Relaxed structures from a DFT study of CCHCHCHCHC adsorbed on Si-terminated TiSi(210) (axes b < c < a)

They can include metastable forms and reference structures, such as a clean host or a free molecule. Learned potentials proposed many of the starting structures, and made any amorphous part.

A slab (C6H4Si32Ti32), relaxed in rev-vdW-DF2 with the first 36 atoms held:
74
Lattice="10.9641 0 0 -4.5495 8.8918 0 0 0 25" pbc="T T F"
Si -0.157 1.901 6
Si 4.657 3.206 6
Si -2.432 6.347 6
Si 2.382 7.652 6
Ti 2.087 3.151 6.142
Ti 6.984 4.295 6.142
Ti -0.188 7.597 6.142
Ti 4.709 8.741 6.142
Ti 1.447 0.019 6.636
Ti 6.344 1.162 6.636
Ti -0.828 4.465 6.636
Ti 4.069 5.608 6.636
Si 3.774 1.107 6.778
Si 8.588 2.413 6.778
Si 1.499 5.553 6.778
Si 6.313 6.859 6.778
Si 8.401 0.67 8.426
Si 2.251 1.975 8.426
Si 6.126 5.116 8.426
Si -0.024 6.421 8.426
Ti -0.319 1.92 8.568
Ti 4.578 3.064 8.568
Ti -2.594 6.366 8.568
Ti 2.303 7.51 8.568
Ti 7.73 3.234 9.062
Ti 1.663 4.377 9.062
Ti 5.455 7.68 9.062
Ti -0.612 8.823 9.062
Si 6.182 1.181 9.204
Si -0.907 4.322 9.204
Si 3.907 5.627 9.204
Si -3.182 8.768 9.204
Si -0.155 0.744 10.852
Si 3.72 3.885 10.852
Si -2.43 5.19 10.852
Si 1.445 8.331 10.852
Ti 8.235 0.703 11.02
Ti 2.157 1.823 11.031
Ti 5.954 5.148 11.029
Ti -0.103 6.268 11.026
Ti 5.328 2.003 11.497
Ti -0.74 3.133 11.486
Ti 3.043 6.442 11.504
Ti -3.014 7.585 11.483
Si 7.622 3.142 11.602
Si 1.512 4.352 11.61
Si -0.759 8.815 11.627
Si 5.35 7.566 11.653
Ti 1.326 8.393 13.348
Si 6.158 3.913 13.421
Ti 3.58 3.952 13.358
Ti -2.468 5.049 13.43
Si -0.864 7.157 13.433
Si 3.84 8.384 13.438
Ti -0.229 0.566 13.466
Si 1.306 2.747 13.454
Ti 7.849 1.923 13.74
Ti 0.671 5.24 13.777
Ti 2.937 0.825 13.859
Ti 5.534 6.393 13.92
Si -3.109 7.558 14.066
Si 5.255 1.867 14.197
Si -0.925 3.156 14.178
Si 2.913 6.321 14.197
C 7.456 5.956 14.967
C 1.416 0.299 15.061
C 0.241 0.428 15.822
C 6.463 5.91 15.962
C 5.615 8.375 16.075
H 0.064 1.404 16.296
C 5.555 6.954 16.273
H 6.227 4.935 16.41
H 4.71 8.86 16.462
H 4.69 6.645 16.866

A slab (C6H4Si32Ti32), relaxed in rev-vdW-DF2 with the first 36 atoms held:
74
Lattice="10.9641 0 0 -4.5495 8.8918 0 0 0 25" pbc="T T F"
Si -0.157 1.901 6
Si 4.657 3.206 6
Si -2.432 6.347 6
Si 2.382 7.652 6
Ti 2.087 3.151 6.142
Ti 6.984 4.295 6.142
Ti -0.188 7.597 6.142
Ti 4.709 8.741 6.142
Ti 1.447 0.019 6.636
Ti 6.344 1.162 6.636
Ti -0.828 4.465 6.636
Ti 4.069 5.608 6.636
Si 3.774 1.107 6.778
Si 8.588 2.413 6.778
Si 1.499 5.553 6.778
Si 6.313 6.859 6.778
Si 8.401 0.67 8.426
Si 2.251 1.975 8.426
Si 6.126 5.116 8.426
Si -0.024 6.421 8.426
Ti -0.319 1.92 8.568
Ti 4.578 3.064 8.568
Ti -2.594 6.366 8.568
Ti 2.303 7.51 8.568
Ti 7.73 3.234 9.062
Ti 1.663 4.377 9.062
Ti 5.455 7.68 9.062
Ti -0.612 8.823 9.062
Si 6.182 1.181 9.204
Si -0.907 4.322 9.204
Si 3.907 5.627 9.204
Si -3.182 8.768 9.204
Si -0.155 0.744 10.852
Si 3.72 3.885 10.852
Si -2.43 5.19 10.852
Si 1.445 8.331 10.852
Ti 8.233 0.696 11.025
Ti 2.175 1.822 11.034
Ti 5.959 5.143 11.021
Ti -0.089 6.266 11
Ti 5.318 2.011 11.506
Ti -0.735 3.142 11.504
Ti 3.034 6.447 11.54
Ti -3.024 7.592 11.485
Si 7.629 3.129 11.605
Si 1.525 4.346 11.646
Si 5.341 7.573 11.625
Si -0.761 8.817 11.653
Ti -2.466 5.031 13.342
Si -1.025 7.084 13.335
Ti -0.189 0.605 13.353
Ti 3.621 3.846 13.44
Si 6.225 3.936 13.444
Ti 1.296 8.267 13.384
Si 1.317 2.683 13.476
Si 3.927 8.358 13.473
Ti 7.962 1.911 13.741
Ti 5.613 6.342 13.772
Ti 0.719 5.3 13.869
Ti 3.009 0.727 13.979
Si 5.455 1.792 14.173
Si -0.88 3.175 14.206
Si -3.217 7.566 14.153
Si 3.087 6.245 14.363
C 3.964 2.455 15.03
C 1.424 6.842 15.051
C 1.018 8.036 15.714
C -0.403 8.226 15.94
C 3.229 1.787 16.032
H -0.914 7.257 16.015
H 1.727 8.72 16.191
C 3.286 0.398 16.345
H 2.367 2.308 16.47
H 2.4 0.041 16.882

A slab (C6H4Si32Ti32), relaxed in rev-vdW-DF2 with the first 36 atoms held:
74
Lattice="10.9641 0 0 -4.5495 8.8918 0 0 0 25" pbc="T T F"
Si -0.157 1.901 6
Si 4.657 3.206 6
Si -2.432 6.347 6
Si 2.382 7.652 6
Ti 2.087 3.151 6.142
Ti 6.984 4.295 6.142
Ti -0.188 7.597 6.142
Ti 4.709 8.741 6.142
Ti 1.447 0.019 6.636
Ti 6.344 1.162 6.636
Ti -0.828 4.465 6.636
Ti 4.069 5.608 6.636
Si 3.774 1.107 6.778
Si 8.588 2.413 6.778
Si 1.499 5.553 6.778
Si 6.313 6.859 6.778
Si 8.401 0.67 8.426
Si 2.251 1.975 8.426
Si 6.126 5.116 8.426
Si -0.024 6.421 8.426
Ti -0.319 1.92 8.568
Ti 4.578 3.064 8.568
Ti -2.594 6.366 8.568
Ti 2.303 7.51 8.568
Ti 7.73 3.234 9.062
Ti 1.663 4.377 9.062
Ti 5.455 7.68 9.062
Ti -0.612 8.823 9.062
Si 6.182 1.181 9.204
Si -0.907 4.322 9.204
Si 3.907 5.627 9.204
Si -3.182 8.768 9.204
Si -0.155 0.744 10.852
Si 3.72 3.885 10.852
Si -2.43 5.19 10.852
Si 1.445 8.331 10.852
Ti 8.234 0.69 11.023
Ti 2.159 1.841 11.028
Ti 5.963 5.134 11.032
Ti -0.091 6.262 11.02
Ti 5.326 2.018 11.499
Ti -0.732 3.139 11.501
Ti 3.031 6.438 11.502
Ti -3.03 7.597 11.492
Si 7.64 3.128 11.616
Si 5.345 7.559 11.635
Si -0.757 8.833 11.568
Si 1.514 4.352 11.671
Ti -0.219 0.643 13.322
Ti 3.616 3.851 13.342
Si -1.016 7.231 13.276
Si 1.321 2.706 13.531
Si 6.174 3.863 13.451
Ti -2.479 5.094 13.477
Ti 1.319 8.233 13.493
Si 3.943 8.367 13.465
Ti 2.991 0.852 13.743
Ti 7.878 1.881 13.752
Ti 0.571 5.255 13.907
Ti 5.709 6.348 13.878
Si -0.931 3.074 14.149
Si 5.285 1.791 14.2
Si 3.105 6.235 14.163
Si -3.16 7.799 14.211
C 1.502 6.798 15.045
C 7.33 6.141 15.076
H -1.146 6.987 15.604
C -1.255 5.901 15.707
C -2.615 5.45 15.774
C 1.187 5.854 16.078
C -0.08 5.267 16.241
H 8.106 4.554 16.36
H 2.004 5.376 16.635
H -0.171 4.38 16.874
